Relaxed structures: C2/c Y2GeO5(10-1) on P21/c HfO2(11-1)

1 cell of Y2GeO5(10-1) on 2 of HfO2(11-1), with [010] along [101]; the film is strained by +1.4% and −1.9% in the plane and +0.2% along its normal. The learned potential PET-MAD placed the film on the substrate, for up to three pairs of terminations. DFT then relaxed up to 6 Å on each side of the interface, with the rest of the substrate held and the rest of the film rigid, and the same atoms of each slab alone.

The interface (16 Ge, 48 Hf, 176 O and 32 Y atoms), relaxed in r2SCAN+rVV10:
272
Lattice="6.7011 0 0 -0.268 13.0119 0 0 0 51.84" pbc="T T F"
O 4.355 2.137 6.542
O 0.871 8.643 6.542
O 1.393 1.304 6.988
O 4.61 7.81 6.988
O 6.086 4.485 7.087
O 2.601 10.991 7.087
Hf 6.097 2.254 7.437
Hf 2.613 8.76 7.437
O 5.948 0.157 7.491
O 2.463 6.662 7.491
O 3.078 4.288 7.65
Hf 4.458 5.872 7.711
O 6.294 10.794 7.65
Hf 0.974 12.378 7.711
Hf 2.988 2.244 7.973
Hf 1.156 5.16 7.997
Hf 6.205 8.75 7.973
Hf 4.373 11.666 7.997
O 3.2 0.106 8.495
O 6.416 6.612 8.495
O 1.008 3.191 8.7
O 4.224 9.697 8.7
O 4.912 2.403 9.032
O 1.428 8.909 9.032
O 4.22 6.134 9.672
O 0.735 12.64 9.672
O 1.455 5.437 10.055
O 4.672 11.943 10.055
O 2.738 2.02 10.272
O 5.955 8.526 10.272
Hf 6.169 6.36 10.596
Hf 2.684 12.866 10.596
Hf 1.229 3.392 10.836
O 5.993 4.32 10.751
Hf 4.445 9.898 10.836
O 2.509 10.826 10.751
Hf 4.686 2.76 11.025
Hf 1.202 9.266 11.025
O 6.627 1.845 11.139
O 3.143 8.351 11.139
Hf 2.943 6.339 11.302
Hf 6.16 12.845 11.302
O 3.189 4.167 11.601
O 6.406 10.673 11.601
O 4.451 0.744 11.809
O 0.967 7.249 11.809
O 4.879 6.458 12.18
O 1.394 12.964 12.18
O 1.018 3.814 12.849
O 4.235 10.32 12.849
O 4.93 3.023 13.22
O 1.446 9.529 13.22
O 2.709 6.116 13.429
O 5.926 12.622 13.429
Hf 2.956 3.932 13.738
Hf 6.173 10.438 13.738
O 2.761 1.908 13.879
O 5.977 8.414 13.879
Hf 4.698 1.02 13.998
Hf 1.214 7.525 13.998
Hf 1.467 0.35 14.17
Hf 4.683 6.856 14.17
O -0.08 5.967 14.289
O 3.136 12.473 14.289
Hf 6.426 3.943 14.43
Hf 2.941 10.449 14.43
O -0.029 1.759 14.739
O 3.188 8.265 14.739
O 4.452 4.853 14.948
O 0.967 11.358 14.948
O 1.662 4.062 15.318
O 4.879 10.568 15.318
O 4.503 1.417 15.988
O 1.018 7.923 15.988
O 1.714 0.626 16.358
O 4.93 7.132 16.358
O 6.194 3.72 16.567
O 2.709 10.225 16.567
Hf 6.441 1.535 16.877
Hf 2.956 8.041 16.877
O 2.761 6.017 17.017
O 5.977 12.523 17.017
Hf 4.698 5.129 17.136
Hf 1.214 11.635 17.136
Hf 1.467 4.459 17.308
Hf 4.683 10.965 17.308
O 3.404 3.57 17.427
O -0.08 10.076 17.427
Hf 3.209 1.546 17.568
Hf 6.426 8.052 17.568
O -0.029 5.868 17.878
O 3.188 12.374 17.878
O 1.235 2.456 18.086
O 4.452 8.962 18.086
O 5.147 1.665 18.457
O 1.662 8.171 18.457
O 4.503 5.526 19.126
O 1.018 12.032 19.126
O 1.59 4.706 19.487
O 4.926 11.237 19.501
O 2.966 1.257 19.7
O 6.209 7.803 19.712
Hf 2.944 12.131 20.032
Hf 6.419 5.655 20.052
Hf 1.56 2.72 20.241
O 2.769 10.126 20.232
Hf 4.706 9.207 20.253
O 0.156 1.18 20.537
Hf 4.891 2.026 20.483
O 3.402 7.66 20.468
Hf 1.493 8.531 20.458
O 3.514 3.537 20.658
Hf 3.192 5.604 20.73
Hf 6.402 12.169 20.72
O 6.313 3.635 20.778
O -0.006 9.963 21.022
O 1.273 6.54 21.228
O 4.689 0.03 21.279
O 5.069 5.952 21.567
O 1.631 12.348 21.627
O 1.681 2.814 22.255
O 4.556 9.463 22.254
O 1.724 8.737 22.647
O 4.78 2.212 22.672
O 6.114 11.84 22.868
O 3.001 5.254 22.953
Hf 6.626 3.182 23.185
Hf 6.439 9.661 23.16
O 0.217 5.231 23.27
Hf 1.537 6.756 23.533
Hf 4.96 0.288 23.586
Hf 5.046 6.109 23.564
O 6.352 7.681 23.644
Hf 1.281 12.615 23.6
Hf 3.062 3.202 23.729
O 3.319 11.757 23.735
O 0.142 1.143 23.756
Hf 3.263 9.72 23.79
O 2.953 1.123 24.041
O 3.546 7.538 24.056
O 4.926 4.095 24.304
O 1.236 10.558 24.32
O 1.231 3.423 24.718
O 5.182 9.993 24.724
O 1.526 6.566 25.625
O 5.053 0.289 25.767
O 5.253 6.036 25.786
O 2.881 9.5 25.846
O 0.998 12.496 25.793
O 3.378 3.089 25.856
Ge 4.603 4.368 26.214
Ge 1.716 10.835 26.202
Y 2.924 0.91 26.265
Y 3.535 7.39 26.257
Y 1.191 4.485 26.651
Y 5.186 11.042 26.657
O 5.855 3.559 27.095
O 0.508 10.068 27.178
O 2.994 11.675 27.197
O 3.338 5.187 27.251
O 5.039 8.778 27.535
O 1.338 2.199 27.556
Y 5.932 1.371 27.833
Y 0.442 7.897 27.967
O 3.771 1.321 28.354
O 2.635 7.805 28.358
O 0.806 5.82 28.687
O 5.433 12.334 28.678
Ge 2.275 1.988 29.027
Ge 4.116 8.513 29.003
Y 3.116 5.589 29.398
Y 3.135 12.087 29.381
O 4.839 7.068 29.653
O 1.688 0.536 29.757
O 2.449 3.436 29.9
O 3.873 9.934 29.904
O 6.008 1.867 30.237
O 0.402 8.363 30.239
O 4.874 4.616 30.631
O 1.39 11.117 30.585
Y -0.118 6.13 30.798
Y 6.355 12.644 30.808
Ge 5.559 3.156 31.333
O 2.179 5.802 31.289
Ge 0.784 9.665 31.34
O 4.066 12.295 31.289
Y 2.452 3.641 32.114
Y 3.896 10.135 32.107
O 0.218 3.894 32.181
O 6.117 10.394 32.191
O 4.454 2.675 32.598
O 1.912 9.18 32.587
O 2.077 1.44 32.658
O 4.347 7.942 32.664
O 6.312 0.217 33.07
Y 4.075 0.47 33.138
O 0.14 6.726 33.061
Y 2.365 6.987 33.144
Ge 0.97 0.955 33.92
Ge 5.473 7.457 33.911
O 2.192 4.83 33.963
O 4.083 11.32 33.962
Y 6.602 4.479 34.443
Y 6.38 10.99 34.452
O 4.877 6.009 34.681
O 1.369 12.527 34.662
O 0.543 2.259 34.974
O 5.84 8.767 34.976
O 3.927 0.808 35.386
O 2.516 7.317 35.389
O 4.883 3.569 35.678
O 1.43 10.062 35.697
Y 3.16 5.099 35.919
Y 3.119 11.597 35.908
Ge 4.29 2.12 36.45
O 0.871 4.75 36.399
Ge 2.096 8.623 36.443
O 5.417 11.269 36.399
Y 0.701 2.59 37.218
Y 5.69 9.108 37.225
O 2.922 2.849 37.301
O 3.456 9.361 37.291
O 5.418 1.635 37.697
O 0.991 8.142 37.709
O 1.152 0.398 37.774
O 5.315 6.907 37.768
O 2.849 5.684 38.18
Y 0.612 5.937 38.249
O 3.378 12.193 38.171
Y 5.603 12.454 38.254
Ge 4.208 6.422 39.031
Ge 2.01 12.924 39.021
O 0.888 3.775 39.072
O 5.429 10.297 39.073
Y 3.185 3.445 39.562
Y 3.139 9.946 39.553
O 4.875 4.982 39.772
O 1.414 11.476 39.791
O 2.626 1.228 40.096
O 3.816 7.727 40.11
O 0.475 6.27 40.464
O 5.733 12.784 40.469
O 1.426 9.062 40.756
O 4.88 2.544 40.882
Y -0.075 4.059 41.013
Y 6.392 10.572 41.016
Ge 5.605 1.075 41.527
O 2.291 3.809 41.526
Ge 0.854 7.593 41.498
O 4.035 10.257 41.547
O 0.297 1.87 42.271
O 6.178 8.366 42.309
Y 2.56 1.595 42.394
Y 3.951 8.053 42.415
O 1.964 7.102 42.749
O 4.545 0.579 42.822
O 0.153 4.728 43.158
O 6.107 11.244 43.167
O 1.915 12.525 43.262
Y 2.386 4.89 43.364
O 4.342 5.995 43.407
Y 3.865 11.349 43.381
O 2.102 2.861 44.169
O 4.313 9.329 44.192
Ge 0.572 12.022 44.295
Ge 5.745 5.489 44.367
Y 0.024 2.438 44.466
Y 6.406 8.963 44.485
O 0.084 0.355 45.069
O 6.506 6.879 45.061
O 1.072 10.569 45.123
O 5.438 4.031 45.264

The strained slab of C2/c Y2GeO5(10-1) alone (16 Ge, 80 O and 32 Y atoms), relaxed in r2SCAN+rVV10:
128
Lattice="6.7011 0 0 -0.268 13.0119 0 0 0 33.6" pbc="T T F"
O 4.152 5.524 6.69
O 3.185 2.655 7.026
O 2.698 9.234 7.008
O 1.312 12.006 7.324
Y 2.917 7.133 7.535
Y 3.248 0.575 7.583
Ge 3.943 4.086 7.644
O 5.357 0.304 7.827
O 0.864 6.692 7.894
Ge 2.117 10.554 7.946
O 5.373 3.615 8.585
Y 5.738 11.323 8.617
Y 0.643 4.668 8.696
O 3.439 11.383 8.809
O 2.868 4.848 8.878
O 5.183 9.045 9.117
O 0.926 10.067 9.151
O 1.032 2.464 9.336
Y 5.725 1.552 9.596
O 3.515 1.2 9.718
Y 0.423 7.949 9.689
O 2.733 7.686 9.751
Ge 4.142 8.523 10.422
O 0.784 5.737 10.531
O 5.469 12.38 10.463
Ge 2.163 1.981 10.57
Y 3.142 5.53 11.009
O 4.942 7.051 11.014
Y 3.105 12.004 11.012
O 1.67 0.518 11.367
O 3.78 9.799 11.532
O 2.603 3.318 11.56
O 5.932 1.858 11.908
O 0.434 8.329 11.961
O 4.894 4.621 12.268
O 1.387 11.122 12.257
Y -0.117 6.13 12.464
Y 6.356 12.645 12.474
Ge 5.56 3.156 12.999
O 2.18 5.802 12.955
Ge 0.785 9.666 13.005
O 4.067 12.296 12.955
Y 2.453 3.642 13.78
O 0.219 3.894 13.847
Y 3.897 10.136 13.773
O 6.119 10.395 13.857
O 2.078 1.441 14.324
O 4.455 2.676 14.264
O 4.348 7.943 14.33
O 1.913 9.181 14.252
O 6.313 0.218 14.736
O 0.141 6.727 14.727
Y 4.077 0.471 14.804
Y 2.366 6.988 14.81
Ge 0.971 0.956 15.586
O 2.193 4.83 15.628
Ge 5.474 7.457 15.577
O 4.084 11.32 15.628
Y 6.603 4.479 16.108
Y 6.381 10.99 16.117
O 4.878 6.01 16.347
O 1.37 12.528 16.328
O 0.545 2.26 16.64
O 5.841 8.768 16.642
O 3.928 0.808 17.052
O 2.517 7.318 17.055
O 4.884 3.57 17.344
O 1.431 10.063 17.363
Y 3.161 5.1 17.584
Y 3.121 11.598 17.574
Ge 4.291 2.121 18.116
O 0.872 4.751 18.065
Ge 2.097 8.623 18.109
O 5.418 11.269 18.065
Y 0.702 2.591 18.883
Y 5.691 9.109 18.89
O 2.923 2.85 18.967
O 3.458 9.361 18.957
O 1.153 0.398 19.44
O 5.419 1.636 19.362
O 5.316 6.908 19.434
O 0.992 8.143 19.374
O 2.85 5.685 19.846
O 3.379 12.194 19.837
Y 0.614 5.938 19.914
Y 5.604 12.455 19.92
O 0.889 3.776 20.738
Ge 4.209 6.423 20.696
O 5.431 10.297 20.738
Ge 2.011 12.924 20.687
Y 3.186 3.446 21.227
Y 3.14 9.946 21.218
O 4.876 4.983 21.438
O 1.415 11.477 21.457
O 2.627 1.229 21.762
O 3.817 7.728 21.776
O 0.476 6.271 22.13
O 5.734 12.785 22.134
O 1.427 9.063 22.421
O 4.881 2.545 22.547
Y -0.074 4.06 22.678
Y 6.393 10.573 22.682
Ge 5.606 1.076 23.193
O 2.292 3.809 23.191
Ge 0.855 7.594 23.164
O 4.036 10.257 23.212
O 0.298 1.87 23.937
O 6.18 8.366 23.975
Y 2.561 1.595 24.059
Y 3.952 8.054 24.081
O 1.965 7.102 24.415
O 4.546 0.58 24.487
O 0.154 4.729 24.823
O 6.108 11.245 24.833
O 1.917 12.526 24.927
Y 2.387 4.891 25.03
Y 3.866 11.349 25.047
O 4.343 5.996 25.073
O 2.103 2.862 25.835
O 4.314 9.329 25.858
Ge 5.746 5.489 26.033
Ge 0.573 12.023 25.961
Y 0.025 2.438 26.132
Y 6.407 8.964 26.151
O 0.085 0.356 26.734
O 6.507 6.88 26.727
O 1.073 10.569 26.789
O 5.439 4.032 26.929
